Relaxed crystal structures

As2Te3 (P21/c), relaxed in r2SCAN+rVV10:
{"group": "P2_1/n", "cell": {"a": 13.087, "b": 10.626, "c": 4.437, "beta": 90.55}, "sites": [["As", "4e", 0.2647, 0.2025, 0.9384], ["As", "4e", 0.4902, 0.332, 0.4161], ["Te", "4e", 0.4048, 0.1188, 0.5606], ["Te", "4e", 0.3468, 0.4219, 0.0485], ["Te", "4e", 0.1211, 0.2999, 0.5742]]}

P2Te3 (P21/c), relaxed in r2SCAN+rVV10:
{"group": "P2_1/n", "cell": {"a": 12.558, "b": 10.545, "c": 4.49, "beta": 90.56}, "sites": [["P", "4e", 0.2694, 0.2077, 0.942], ["P", "4e", 0.4922, 0.3274, 0.4214], ["Te", "4e", 0.4086, 0.1247, 0.5926], ["Te", "4e", 0.3489, 0.417, 0.0873], ["Te", "4e", 0.1248, 0.2973, 0.603]]}

As2Te3 (C2), relaxed in r2SCAN+rVV10:
{"group": "C2", "cell": {"a": 13.127, "b": 4.415, "c": 13.191, "beta": 124.13}, "sites": [["As", "4c", 0.1826, 0.9378, 0.8506], ["As", "4c", 0.1939, 0.927, 0.5827], ["Te", "4c", 0.1048, 0.5497, 0.9455], ["Te", "4c", 0.0984, 0.5428, 0.3924], ["Te", "4c", 0.2958, 0.5718, 0.7786]]}

As2Te3 (Pnma), relaxed in r2SCAN+rVV10:
{"group": "Pnma", "cell": {"a": 10.309, "b": 4.02, "c": 14.636}, "sites": [["As", "4c", 0.0549, 0.25, 0.1207], ["As", "4c", 0.1472, 0.25, 0.5418], ["Te", "4c", 0.0007, 0.25, 0.3772], ["Te", "4c", 0.171, 0.25, 0.9614], ["Te", "4c", 0.3051, 0.25, 0.7021]]}

Sb2Te3 (Pnma), relaxed in r2SCAN+rVV10:
{"group": "Pnma", "cell": {"a": 12.99, "b": 4.245, "c": 12.213}, "sites": [["Sb", "4c", 0.0282, 0.25, 0.1684], ["Sb", "4c", 0.3592, 0.25, 0.9574], ["Te", "4c", 0.0565, 0.25, 0.6371], ["Te", "4c", 0.2133, 0.25, 0.3029], ["Te", "4c", 0.3695, 0.25, 0.5472]]}

As2Te3 (Cm), relaxed in r2SCAN+rVV10:
{"group": "Cm", "cell": {"a": 6.942, "b": 12.144, "c": 4.283, "beta": 122.89}, "sites": [["As", "4b", 0.124, 0.3303, 0.373], ["Te", "2a", 0.6753, 0, 0.0181], ["Te", "4b", 0.1687, 0.1619, 0.0155]]}

As2Te3 (Pnn2), relaxed in r2SCAN+rVV10:
{"group": "Pnn2", "cell": {"a": 13.151, "b": 10.638, "c": 4.393}, "sites": [["As", "4c", 0.2508, 0.2067, 0.938], ["As", "4c", 0.4783, 0.3318, 0.4228], ["Te", "4c", 0.3894, 0.1202, 0.5528], ["Te", "4c", 0.3401, 0.4242, 0.0331], ["Te", "4c", 0.1069, 0.3013, 0.5717]]}

As2Se3 (C2/m), relaxed in r2SCAN+rVV10:
{"group": "C2/m", "cell": {"a": 13.677, "b": 3.734, "c": 9.503, "beta": 94.74}, "sites": [["As", "4i", 0.1153, 0, 0.4328], ["As", "4i", 0.2955, 0, 0.8623], ["Se", "4i", 0.1309, 0, 0.9661], ["Se", "4i", 0.2728, 0, 0.3346], ["Se", "4i", 0.4665, 0, 0.7111]]}

As2Se3 (P21/m), relaxed in r2SCAN+rVV10:
{"group": "P2_1/m", "cell": {"a": 6.52, "b": 15.192, "c": 9.899, "beta": 102.82}, "sites": [["As", "2e", 0.3797, 0.25, 0.2231], ["As", "2e", 0.5869, 0.25, 0.8048], ["As", "4f", 0.0932, 0.1317, 0.8226], ["As", "4f", 0.1027, 0.6186, 0.7974], ["As", "4f", 0.4091, 0.5146, 0.1784], ["Se", "2a", 0, 0, 0], ["Se", "2e", 0.1922, 0.25, 0.6608], ["Se", "2e", 0.7517, 0.25, 0.3488], ["Se", "2e", 0.9811, 0.25, 0.9773], ["Se", "4f", 0.214, -0.0025, 0.6602], ["Se", "4f", 0.2575, 0.1275, 0.3502], ["Se", "4f", 0.3053, 0.623, 0.3409], ["Se", "4f", 0.4841, 0.1262, 0.9794]]}
